Relaxed structures from a DFT study of Pb on Si's site at the 30° Shockley partial in Si (Fd-3m)

They can include metastable forms and reference structures, such as a clean host or a free molecule. Learned potentials proposed many of the starting structures, and made any amorphous part.

The defect in the dipole's cell (PbSi575), relaxed in r2SCAN:
576
Lattice="20.5541 -18.8822 0.9265 19.5229 18.8822 -0.7957 0 0 15.3992" pbc="T T T"
Si 11.996 9.02 -0.318
Si 27.567 9.824 -0.265
Si 16.5 5.887 -0.151
Si 25.381 6.674 -0.177
Si 25.361 9.022 -0.185
Si 14.235 9.805 -0.2
Si 14.266 12.173 -0.177
Si 16.55 3.531 -0.087
Si 23.225 3.532 -0.075
Si 23.171 5.884 -0.127
Si 18.725 6.667 -0.124
Si 18.707 9.024 -0.137
Si 20.93 9.806 -0.134
Si 20.941 12.163 -0.103
Si 23.16 12.949 -0.13
Si 16.507 12.953 -0.112
Si 23.197 15.305 -0.064
Si 21.017 2.741 -0.049
Si 16.571 15.313 -0.037
Si 18.811 16.106 -0.013
Si 12.379 -0.413 0.139
Si 18.912 -0.399 0.079
Si 14.551 0.386 0.066
Si 21.116 0.387 0.057
Si 25.752 -2.741 0.248
Si 12.421 -2.78 0.265
Si 28.062 -6.706 0.402
Si 10.288 -6.036 0.435
Si 10.284 -3.728 0.436
Pb 30.349 -3.418 0.383
Si 30.325 -6.04 0.51
Si 8.048 -6.727 0.556
Si 5.88 -2.774 0.671
Si 5.953 -0.393 0.849
Si 32.824 -2.65 0.869
Si 3.789 0.408 0.942
Si 39.556 -0.408 1.07
Si 37.366 0.399 1.123
Si 4.064 2.762 1.163
Si 6.332 3.526 1.244
Si 32.872 -0.327 1.304
Si 6.375 5.889 1.319
Si 33.118 3.609 1.436
Si 33.134 5.947 1.48
Si 8.625 6.639 1.519
Si 28.7 6.718 1.608
Si 28.688 9.055 1.631
Si 10.886 9.804 1.597
Si 9.186 -0.626 1.716
Si 10.95 2.691 1.679
Si 30.91 2.867 1.653
Si 13.138 5.873 1.681
Si 26.503 5.901 1.735
Si 15.359 9.027 1.739
Si 24.253 9.801 1.75
Si 24.348 2.747 1.849
Si 13.174 3.511 1.761
Si 26.545 3.55 1.785
Si 19.842 5.881 1.81
Si 15.368 6.665 1.759
Si 22.059 6.665 1.799
Si 22.037 9.017 1.787
Si 17.591 9.808 1.785
Si 24.255 12.149 1.776
Si 17.611 12.168 1.817
Si 19.84 12.953 1.832
Si 24.474 0.393 1.936
Si 17.679 2.743 1.861
Si 19.895 3.526 1.865
Si 19.895 15.31 1.905
Si 22.119 16.107 1.885
Si 15.595 -0.402 2.039
Si 22.269 -0.399 1.973
Si 28.813 -0.343 1.965
Si 11.246 0.365 2.036
Si 17.8 0.39 2.001
Si 17.966 -16.114 2.098
Si 20.191 -15.319 2.08
Si 20.173 -3.536 2.109
Si 15.723 -2.756 2.126
Si 22.388 -2.752 2.114
Si 20.24 -12.962 2.151
Si 15.823 -12.157 2.205
Si 22.469 -12.179 2.167
Si 15.822 -9.808 2.229
Si 22.485 -9.819 2.196
Si 18.038 -9.026 2.192
Si 24.717 -9.042 2.243
Si 18.015 -6.674 2.178
Si 24.708 -6.678 2.221
Si 13.57 -5.907 2.242
Si 20.231 -5.89 2.167
Si 13.526 -3.554 2.191
Si 26.865 -3.525 2.238
Si 11.387 -9.065 2.348
Si 26.941 -5.891 2.301
Si 9.17 -2.885 2.327
Si 30.9 0.605 2.268
Si 29.2 -9.862 2.404
Si 11.375 -6.728 2.37
Si 31.465 -6.707 2.489
Si 6.943 -5.957 2.5
Si 6.962 -3.619 2.546
Si 29.031 -2.637 2.451
Si 33.708 -5.915 2.667
Si 7.257 0.364 2.698
Si 33.809 -3.551 2.786
Si 36.057 -2.775 2.846
Si 2.72 -0.406 2.861
Si 0.53 0.399 2.915
Si 36.305 -0.414 3.05
Si 34.152 0.415 3.154
Si 7.477 2.703 3.151
Si 34.21 2.787 3.319
Si 32.028 6.718 3.424
Si 9.748 3.428 3.537
Si 29.792 3.718 3.542
Si 9.753 5.818 3.479
Si 29.789 6.027 3.543
Si 12.001 9.005 3.545
Si 11.993 6.631 3.585
Si 27.582 9.81 3.583
Si 14.318 2.732 3.727
Si 27.643 2.797 3.722
Si 16.495 5.882 3.7
Si 23.181 5.884 3.721
Si 18.72 6.665 3.726
Si 25.391 6.678 3.669
Si 18.707 9.022 3.712
Si 25.367 9.027 3.663
Si 14.235 9.807 3.655
Si 20.931 9.808 3.715
Si 14.258 12.177 3.682
Si 20.947 12.165 3.745
Si 16.502 12.951 3.747
Si 23.169 12.952 3.717
Si 21.025 2.742 3.798
Si 16.542 3.524 3.765
Si 23.232 3.53 3.772
Si 16.579 15.31 3.839
Si 23.219 15.309 3.781
Si 18.953 -0.396 3.916
Si 25.52 -0.394 3.91
Si 14.437 0.383 3.946
Si 21.157 0.39 3.895
Si 27.683 0.439 3.85
Si 18.81 16.106 3.852
Si 21.277 -16.115 3.998
Si 16.893 -15.305 4.049
Si 23.519 -15.322 4.022
Si 16.845 -3.541 4.05
Si 19.051 -2.75 4.024
Si 12.225 -0.431 4.045
Si 16.922 -12.951 4.113
Si 23.576 -12.963 4.095
Si 19.14 -12.168 4.086
Si 19.146 -9.813 4.114
Si 21.368 -9.033 4.118
Si 21.348 -6.677 4.102
Si 16.902 -5.893 4.104
Si 23.572 -5.897 4.13
Si 23.499 -3.54 4.072
Si 12.414 -2.777 4.121
Si 25.71 -2.745 4.115
Si 25.818 -12.189 4.16
Si 12.509 -9.833 4.244
Si 25.843 -9.821 4.182
Si 14.713 -9.029 4.164
Si 14.692 -6.681 4.155
Si 28.084 -9.043 4.299
Si 28.091 -6.662 4.252
Si 10.245 -5.916 4.292
Si 30.329 -5.841 4.348
Si 10.225 -3.555 4.298
Si 30.343 -3.447 4.317
Si 8.046 -6.726 4.406
Si 5.921 -2.792 4.514
Si 6.134 -0.43 4.637
Si 32.637 -2.725 4.665
Si 3.927 0.392 4.746
Si 30.939 0.612 4.72
Si 32.994 -0.394 5.032
Si 39.503 -0.407 4.964
Si 37.312 0.399 5.031
Si 4.085 2.756 5.003
Si 6.347 3.519 5.077
Si 6.386 5.888 5.16
Si 33.133 3.62 5.261
Si 33.139 5.956 5.328
Si 30.933 2.866 5.372
Si 8.632 6.644 5.363
Si 10.877 9.839 5.429
Si 10.923 2.676 5.545
Si 13.131 5.858 5.538
Si 28.696 6.724 5.505
Si 28.687 9.06 5.504
Si 13.16 3.492 5.618
Si 26.532 3.566 5.643
Si 26.494 5.914 5.597
Si 15.363 6.657 5.61
Si 22.06 6.665 5.644
Si 15.359 9.02 5.589
Si 22.037 9.017 5.635
Si 17.592 9.802 5.636
Si 24.252 9.801 5.598
Si 24.251 12.147 5.629
Si 28.984 -0.353 5.685
Si 17.683 2.744 5.706
Si 24.34 2.75 5.708
Si 19.897 3.528 5.711
Si 19.844 5.882 5.656
Si 17.615 12.162 5.665
Si 19.845 12.951 5.68
Si 22.133 16.108 5.729
Si 15.63 -0.404 5.843
Si 17.824 0.392 5.82
Si 24.437 0.396 5.829
Si 19.909 15.308 5.754
Si 20.187 -15.317 5.938
Si 22.241 -0.399 5.853
Si 17.96 -16.113 5.959
Si 20.237 -12.959 6.004
Si 22.467 -12.173 6.021
Si 22.487 -9.813 6.046
Si 18.038 -9.025 6.044
Si 18.011 -6.674 6.032
Si 20.227 -5.891 6.021
Si 13.531 -3.558 6.038
Si 20.161 -3.537 5.966
Si 15.726 -2.757 5.966
Si 22.372 -2.752 5.974
Si 11.089 0.345 5.986
Si 15.827 -12.153 6.051
Si 15.822 -9.805 6.08
Si 24.721 -9.033 6.094
Si 24.713 -6.669 6.069
Si 13.575 -5.91 6.084
Si 26.947 -5.878 6.145
Si 26.912 -3.509 6.059
Si 29.151 -2.687 6.148
Si 11.388 -9.067 6.173
Si 11.378 -6.732 6.171
Si 29.203 -9.855 6.251
Si 31.447 -6.657 6.316
Si 9.146 -2.875 6.305
Si 6.938 -5.959 6.354
Si 6.947 -3.623 6.424
Si 33.692 -5.897 6.523
Si 33.734 -3.527 6.611
Si 36.001 -2.764 6.682
Si 2.784 -0.405 6.66
Si 0.592 0.4 6.727
Si 7.093 0.394 6.651
Si 36.158 -0.399 6.939
Si 9.142 -0.623 6.961
Si 33.95 0.423 7.049
Si 7.449 2.724 7.021
Si 34.161 2.785 7.169
Si 9.747 5.828 7.33
Si 32.029 6.72 7.274
Si 9.733 3.439 7.392
Si 29.849 3.55 7.376
Si 29.83 5.91 7.385
Si 11.986 6.646 7.428
Si 11.994 9.027 7.381
Si 27.567 9.827 7.434
Si 16.502 5.885 7.549
Si 25.376 6.685 7.522
Si 25.359 9.03 7.515
Si 14.234 9.81 7.499
Si 14.259 12.179 7.524
Si 27.846 0.427 7.623
Si 14.334 2.727 7.573
Si 21.013 2.743 7.65
Si 27.657 2.774 7.552
Si 16.551 3.529 7.613
Si 23.22 3.535 7.623
Si 23.169 5.887 7.573
Si 18.726 6.666 7.576
Si 18.71 9.022 7.563
Si 20.933 9.805 7.566
Si 20.943 12.161 7.597
Si 23.162 12.949 7.569
Si 16.502 12.953 7.588
Si 23.205 15.305 7.635
Si 25.633 -0.392 7.724
Si 16.563 15.313 7.664
Si 18.807 16.107 7.687
Si 21.293 -16.114 7.842
Si 12.379 -0.414 7.838
Si 18.907 -0.398 7.777
Si 14.552 0.382 7.765
Si 21.109 0.389 7.755
Si 16.864 -15.316 7.902
Si 23.532 -15.322 7.863
Si 23.583 -12.963 7.939
Si 19.132 -12.173 7.937
Si 16.83 -3.54 7.902
Si 23.523 -3.534 7.908
Si 19.033 -2.751 7.875
Si 25.75 -2.744 7.945
Si 16.909 -12.959 7.964
Si 25.825 -12.192 8.005
Si 19.145 -9.816 7.964
Si 25.846 -9.823 8.029
Si 14.706 -9.033 8.015
Si 21.369 -9.032 7.968
Si 14.68 -6.684 8.008
Si 21.352 -6.675 7.951
Si 16.89 -5.893 7.956
Si 23.578 -5.892 7.977
Si 12.422 -2.781 7.964
Si 12.492 -9.817 8.095
Si 28.085 -9.04 8.147
Si 28.088 -6.658 8.1
Si 10.289 -6.035 8.134
Si 10.284 -3.728 8.135
Si 30.329 -3.442 8.133
Si 30.324 -5.835 8.203
Si 8.049 -6.725 8.255
Si 5.886 -2.773 8.371
Si 32.6 -2.715 8.537
Si 5.956 -0.393 8.549
Si 3.792 0.41 8.642
Si 39.555 -0.407 8.77
Si 37.363 0.398 8.825
Si 4.067 2.765 8.863
Si 6.334 3.53 8.943
Si 32.822 -0.373 8.986
Si 6.378 5.894 9.018
Si 33.115 3.611 9.134
Si 33.133 5.949 9.179
Si 8.627 6.646 9.216
Si 30.905 2.881 9.347
Si 28.698 6.722 9.306
Si 28.687 9.059 9.33
Si 10.878 9.837 9.278
Si 9.187 -0.626 9.416
Si 10.95 2.69 9.378
Si 13.141 5.868 9.374
Si 26.499 5.911 9.43
Si 15.359 9.029 9.437
Si 24.344 2.75 9.545
Si 13.176 3.507 9.457
Si 26.537 3.563 9.473
Si 19.842 5.881 9.51
Si 15.368 6.666 9.457
Si 22.058 6.665 9.5
Si 22.038 9.018 9.488
Si 17.592 9.808 9.483
Si 24.253 9.803 9.452
Si 17.61 12.167 9.514
Si 24.255 12.15 9.477
Si 19.841 12.952 9.53
Si 28.827 -0.369 9.631
Si 24.466 0.396 9.627
Si 17.678 2.743 9.561
Si 19.895 3.527 9.566
Si 19.902 15.309 9.597
Si 22.124 16.107 9.581
Si 15.595 -0.403 9.74
Si 22.263 -0.398 9.668
Si 11.247 0.364 9.735
Si 17.798 0.391 9.701
Si 17.966 -16.115 9.798
Si 20.191 -15.319 9.78
Si 20.163 -3.537 9.805
Si 15.721 -2.756 9.828
Si 22.374 -2.752 9.804
Si 20.24 -12.962 9.851
Si 15.822 -12.157 9.904
Si 22.47 -12.178 9.867
Si 15.821 -9.808 9.929
Si 22.486 -9.819 9.895
Si 18.036 -9.027 9.891
Si 24.718 -9.04 9.942
Si 18.013 -6.675 9.878
Si 24.706 -6.677 9.918
Si 13.57 -5.907 9.942
Si 20.229 -5.891 9.867
Si 13.524 -3.554 9.892
Si 26.895 -3.524 9.909
Si 11.387 -9.063 10.048
Si 26.937 -5.888 9.996
Si 9.172 -2.885 10.028
Si 29.123 -2.702 9.969
Si 30.888 0.621 9.955
Si 29.202 -9.853 10.1
Si 11.374 -6.726 10.071
Si 31.45 -6.66 10.165
Si 6.944 -5.957 10.2
Si 6.965 -3.619 10.247
Si 33.699 -5.903 10.367
Si 33.744 -3.537 10.449
Si 7.259 0.364 10.397
Si 36.017 -2.772 10.522
Si 2.721 -0.406 10.559
Si 0.531 0.399 10.613
Si 36.289 -0.417 10.743
Si 34.122 0.384 10.837
Si 7.478 2.704 10.85
Si 34.198 2.766 11.01
Si 32.027 6.72 11.123
Si 9.748 3.429 11.234
Si 29.79 3.724 11.238
Si 9.754 5.819 11.174
Si 29.786 6.031 11.241
Si 12.003 9.004 11.218
Si 11.994 6.63 11.27
Si 14.233 9.811 11.35
Si 27.582 9.81 11.285
Si 14.318 2.732 11.426
Si 27.64 2.798 11.395
Si 16.494 5.882 11.399
Si 23.181 5.884 11.421
Si 18.72 6.665 11.427
Si 25.391 6.677 11.37
Si 18.707 9.023 11.411
Si 25.368 9.026 11.365
Si 20.93 9.808 11.416
Si 14.254 12.184 11.379
Si 20.947 12.165 11.444
Si 16.5 12.953 11.441
Si 23.169 12.952 11.417
Si 27.667 0.442 11.499
Si 21.025 2.743 11.498
Si 16.543 3.525 11.465
Si 23.232 3.531 11.472
Si 16.578 15.313 11.506
Si 23.219 15.309 11.48
Si 18.809 16.106 11.533
Si 18.953 -0.396 11.616
Si 25.508 -0.392 11.599
Si 14.438 0.383 11.647
Si 21.156 0.39 11.594
Si 21.278 -16.115 11.696
Si 16.883 -15.314 11.746
Si 23.519 -15.322 11.721
Si 23.493 -3.543 11.747
Si 19.052 -2.75 11.724
Si 12.225 -0.431 11.746
Si 16.917 -12.958 11.811
Si 23.576 -12.963 11.795
Si 19.136 -12.173 11.784
Si 19.143 -9.817 11.813
Si 21.366 -9.035 11.816
Si 21.346 -6.679 11.8
Si 16.902 -5.893 11.804
Si 23.57 -5.899 11.827
Si 16.845 -3.541 11.751
Si 12.414 -2.776 11.823
Si 25.701 -2.745 11.775
Si 25.818 -12.189 11.86
Si 12.508 -9.832 11.943
Si 25.843 -9.822 11.881
Si 14.713 -9.029 11.864
Si 14.692 -6.68 11.855
Si 28.089 -6.664 11.946
Si 30.34 -3.45 11.934
Si 28.084 -9.044 11.997
Si 10.245 -5.916 11.993
Si 10.225 -3.555 12
Si 8.046 -6.726 12.107
Si 30.326 -5.843 12.051
Si 5.921 -2.793 12.214
Si 6.134 -0.431 12.336
Si 32.626 -2.728 12.373
Si 3.927 0.39 12.445
Si 30.929 0.623 12.406
Si 32.976 -0.397 12.736
Si 39.498 -0.408 12.657
Si 37.306 0.398 12.723
Si 4.083 2.754 12.702
Si 6.346 3.516 12.776
Si 6.384 5.883 12.858
Si 33.132 3.62 12.953
Si 33.139 5.955 13.023
Si 30.931 2.871 13.069
Si 8.631 6.64 13.06
Si 10.889 9.807 13.11
Si 10.922 2.677 13.244
Si 13.128 5.862 13.232
Si 28.697 6.722 13.207
Si 28.688 9.058 13.205
Si 28.943 -0.297 13.341
Si 13.159 3.496 13.314
Si 26.54 3.551 13.336
Si 26.498 5.903 13.293
Si 15.361 6.658 13.308
Si 22.061 6.664 13.345
Si 15.357 9.021 13.285
Si 22.037 9.017 13.336
Si 17.59 9.804 13.333
Si 24.252 9.799 13.299
Si 24.25 12.146 13.33
Si 17.683 2.744 13.407
Si 24.342 2.749 13.406
Si 19.899 3.527 13.412
Si 19.844 5.882 13.357
Si 17.614 12.164 13.361
Si 19.844 12.952 13.377
Si 19.902 15.309 13.445
Si 22.128 16.107 13.425
Si 15.631 -0.403 13.544
Si 17.826 0.392 13.521
Si 24.438 0.395 13.526
Si 20.184 -15.318 13.636
Si 29.025 -2.617 13.634
Si 22.243 -0.401 13.551
Si 17.957 -16.115 13.655
Si 20.235 -12.961 13.703
Si 15.827 -12.153 13.75
Si 22.464 -12.176 13.719
Si 22.484 -9.816 13.745
Si 18.038 -9.025 13.743
Si 18.013 -6.673 13.732
Si 20.229 -5.891 13.72
Si 13.532 -3.558 13.74
Si 20.17 -3.537 13.663
Si 26.852 -3.515 13.725
Si 15.728 -2.756 13.668
Si 22.385 -2.754 13.666
Si 11.088 0.346 13.686
Si 15.823 -9.806 13.779
Si 24.717 -9.039 13.793
Si 24.711 -6.674 13.768
Si 13.575 -5.91 13.784
Si 26.947 -5.886 13.84
Si 29.202 -9.861 13.948
Si 11.388 -9.068 13.874
Si 11.379 -6.732 13.872
Si 31.463 -6.704 13.997
Si 9.144 -2.875 14.006
Si 6.937 -5.96 14.055
Si 6.945 -3.623 14.125
Si 33.696 -5.897 14.229
Si 33.786 -3.523 14.294
Si 36.038 -2.765 14.36
Si 2.78 -0.406 14.357
Si 0.587 0.396 14.423
Si 7.091 0.392 14.351
Si 36.162 -0.399 14.634
Si 9.141 -0.623 14.661
Si 33.957 0.437 14.739
Si 7.448 2.722 14.721
Si 34.164 2.796 14.862
Si 9.746 5.826 15.03
Si 32.03 6.717 14.972
Si 9.732 3.439 15.091
Si 29.852 3.542 15.081
Si 29.831 5.904 15.086
Si 11.986 6.641 15.128
Si 27.841 0.42 15.33
Si 14.331 2.733 15.272
Si 27.659 2.767 15.255
Si 25.628 -0.391 15.426
Si 21.288 -16.119 15.54
Si 16.867 -15.312 15.599
Si 23.527 -15.33 15.562
Si 23.575 -12.973 15.638
Si 19.133 -12.172 15.637
Si 16.837 -3.539 15.602
Si 23.527 -3.535 15.61
Si 19.044 -2.752 15.576
Si 16.911 -12.956 15.663
Si 25.815 -12.21 15.704
Si 19.146 -9.815 15.663
Si 25.83 -9.847 15.728
Si 14.707 -9.034 15.714
Si 21.37 -9.032 15.668
Si 14.682 -6.684 15.707
Si 21.354 -6.675 15.65
Si 16.892 -5.893 15.655
Si 23.581 -5.893 15.678
Si 12.493 -9.82 15.794
Si 28.063 -9.076 15.847
